Relaxed structures: R-3m Ba2NF(0001) on Pnma YF3(101)

4 cells of Ba2NF(0001) on 1 of YF3(101), with [1-100] along [010]; the film is strained by −0.8% and −3.1% in the plane and +1.7% along its normal. The learned potential PET-MAD placed the film on the substrate, for up to three pairs of terminations. DFT then relaxed up to 6 Å on each side of the interface, with the rest of the substrate held and the rest of the film rigid, and the same atoms of each slab alone.

The interface (32 Ba, 88 F, 16 N and 24 Y atoms), relaxed in r2SCAN+rVV10:
160
Lattice="6.835 0 0 0 7.7075 0 0 0 61.44" pbc="T T F"
F 1.708 5.775 6.527
F 1.711 2.042 7.067
F 3.787 0.319 7.29
F 6.468 0.318 7.289
Y 1.709 4.046 7.864
Y 1.708 7.634 7.96
F 3.89 3.416 8.082
F 6.363 3.417 8.081
Y 5.126 1.412 8.636
F 0.333 5.754 8.644
F 3.086 5.755 8.644
Y 5.126 4.994 9.259
F 0.44 1.247 9.477
F 2.978 1.247 9.478
F 5.129 7.212 9.868
F 1.71 3.67 10.053
F 5.128 2.976 10.423
F 1.708 7.031 10.752
F 3.86 5.313 11.09
F 6.392 5.312 11.091
Y 1.708 1.484 11.351
F 3.862 0.91 11.9
F 6.391 0.91 11.9
Y 1.708 5.082 11.866
F 0.431 3.228 12.265
F 2.986 3.228 12.265
Y 5.126 6.762 12.337
Y 5.126 2.603 12.786
F 0.431 6.507 13.109
F 2.986 6.507 13.109
F 5.126 4.795 13.504
F 1.709 1.163 13.655
F 5.126 0.525 14.114
F 1.709 4.601 14.265
F 3.849 2.889 14.66
F 6.404 2.889 14.66
Y 1.709 6.794 14.984
Y 1.709 2.634 15.433
F 3.849 6.168 15.504
F 6.404 6.168 15.504
F 0.431 0.785 15.852
F 2.986 0.785 15.852
Y 5.126 4.319 15.923
Y 5.126 0.159 16.372
F 0.431 4.064 16.696
F 2.986 4.064 16.696
F 5.126 2.352 17.09
F 1.709 6.427 17.242
F 5.126 5.79 17.701
F 1.709 2.158 17.852
F 3.849 0.446 18.246
F 6.404 0.446 18.246
Y 1.709 4.35 18.57
Y 1.709 0.191 19.019
F 3.849 3.725 19.09
F 6.404 3.725 19.09
F 0.431 6.049 19.438
F 2.986 6.049 19.438
Y 5.126 1.875 19.51
Y 5.126 5.423 19.959
F 0.431 1.62 20.282
F 2.986 1.62 20.282
F 5.126 7.616 20.677
F 1.709 3.984 20.828
F 5.126 3.346 21.287
F 1.709 7.422 21.438
F 3.849 5.71 21.833
F 6.404 5.71 21.833
Y 1.709 1.907 22.157
F 3.838 1.292 22.623
F 6.413 1.295 22.611
Y 1.708 5.477 22.673
F 0.433 3.624 23.047
F 2.986 3.626 23.045
Y 5.129 7.145 23.021
Y 5.129 2.992 23.497
F 0.409 6.88 23.911
F 3.015 6.868 23.915
F 5.141 5.175 24.25
F 1.703 1.558 24.513
F 5.145 0.949 24.667
F 1.689 5.028 25.172
F 3.88 3.211 25.427
F 6.385 3.203 25.451
Y 1.724 7.222 25.921
F 3.937 6.704 26.328
F 6.378 6.677 26.359
Y 1.728 3.146 26.482
Y 5.144 4.761 26.531
Y 5.145 0.911 26.811
F 2.984 1.246 26.759
F 0.463 1.273 26.811
F 3.182 4.573 27.47
F 0.206 4.462 27.606
F 5.05 2.823 27.876
F 1.71 6.899 28.065
F 1.843 2.608 28.63
F 5.203 0.069 28.739
Ba 3.031 0.538 30.207
Ba 6.529 2.413 30.256
Ba 3.116 4.383 30.276
Ba 6.659 6.219 30.263
N 0.79 0.392 31.725
N 4.198 2.481 31.749
N 0.861 4.262 31.816
N 4.236 6.3 31.845
Ba 5.377 0.504 33.261
Ba 1.988 2.408 33.306
Ba 5.401 4.363 33.307
Ba 2.001 6.28 33.329
F 3.136 0.483 35.135
F 6.553 2.409 35.135
F 3.136 4.336 35.135
F 6.553 6.263 35.135
Ba 0.858 0.482 36.949
Ba 4.275 2.409 36.949
Ba 0.858 4.336 36.949
Ba 4.275 6.263 36.949
N 5.415 0.482 38.473
N 1.997 2.408 38.473
N 5.415 4.335 38.473
N 1.997 6.262 38.473
Ba 3.135 0.483 40
Ba 6.552 2.409 40
Ba 3.135 4.336 40
Ba 6.552 6.263 40
F 0.857 0.483 41.816
F 4.275 2.409 41.816
F 0.857 4.336 41.816
F 4.275 6.263 41.816
Ba 5.414 0.482 43.631
Ba 1.997 2.409 43.631
Ba 5.414 4.336 43.631
Ba 1.997 6.263 43.631
N 3.136 0.482 45.155
N 6.554 2.408 45.155
N 3.136 4.335 45.155
N 6.554 6.262 45.155
Ba 0.857 0.483 46.682
Ba 4.274 2.409 46.682
Ba 0.857 4.336 46.682
Ba 4.274 6.263 46.682
F 5.414 0.483 48.498
F 1.997 2.409 48.498
F 5.414 4.336 48.498
F 1.997 6.263 48.498
Ba 3.124 0.487 50.427
Ba 6.592 2.41 50.377
Ba 3.124 4.341 50.427
Ba 6.592 6.263 50.377
N 0.888 0.476 51.787
N 0.888 4.329 51.787
N 4.3 2.416 52.019
N 4.3 6.27 52.019
Ba 5.405 0.483 53.431
Ba 5.405 4.337 53.431
Ba 2.068 2.411 53.515
Ba 2.068 6.265 53.515
F 3.214 0.484 54.829
F 3.214 4.338 54.829

The strained slab of R-3m Ba2NF(0001) alone (32 Ba, 16 F and 16 N atoms), relaxed in r2SCAN+rVV10:
64
Lattice="6.835 0 0 0 7.7075 0 0 0 40.32" pbc="T T F"
F 1.933 2.443 7.24
F 1.933 6.297 7.24
Ba 3.095 0.516 8.533
Ba 3.095 4.369 8.533
Ba 6.575 2.442 8.606
Ba 6.575 6.295 8.606
N 0.834 0.515 9.992
N 0.834 4.369 9.992
N 4.223 2.443 10.256
N 4.223 6.297 10.256
Ba 1.999 2.442 11.617
Ba 1.999 6.296 11.617
Ba 5.38 0.515 11.66
Ba 5.38 4.369 11.66
F 3.137 0.514 13.477
F 6.554 2.441 13.477
F 3.137 4.368 13.477
F 6.554 6.294 13.477
Ba 0.859 0.513 15.292
Ba 4.276 2.44 15.292
Ba 0.859 4.367 15.292
Ba 4.276 6.294 15.292
N 5.416 0.513 16.816
N 1.998 2.44 16.816
N 5.416 4.367 16.816
N 1.998 6.293 16.816
Ba 3.136 0.514 18.343
Ba 6.554 2.441 18.343
Ba 3.136 4.367 18.343
Ba 6.554 6.294 18.343
F 0.859 0.514 20.159
F 4.276 2.441 20.159
F 0.859 4.368 20.159
F 4.276 6.294 20.159
Ba 5.415 0.513 21.973
Ba 1.998 2.44 21.973
Ba 5.415 4.367 21.973
Ba 1.998 6.294 21.973
N 3.137 0.513 23.497
N 6.555 2.44 23.497
N 3.137 4.367 23.497
N 6.555 6.293 23.497
Ba 0.858 0.514 25.024
Ba 4.275 2.441 25.024
Ba 0.858 4.367 25.024
Ba 4.275 6.294 25.024
F 5.415 0.514 26.84
F 1.998 2.441 26.84
F 5.415 4.368 26.84
F 1.998 6.294 26.84
Ba 6.593 2.441 28.72
Ba 6.593 6.295 28.72
Ba 3.125 0.518 28.769
Ba 3.125 4.372 28.769
N 0.889 0.507 30.13
N 0.889 4.361 30.13
N 4.301 2.447 30.361
N 4.301 6.301 30.361
Ba 5.407 0.514 31.774
Ba 5.407 4.368 31.774
Ba 2.069 2.442 31.857
Ba 2.069 6.296 31.857
F 3.215 0.515 33.171
F 3.215 4.369 33.171
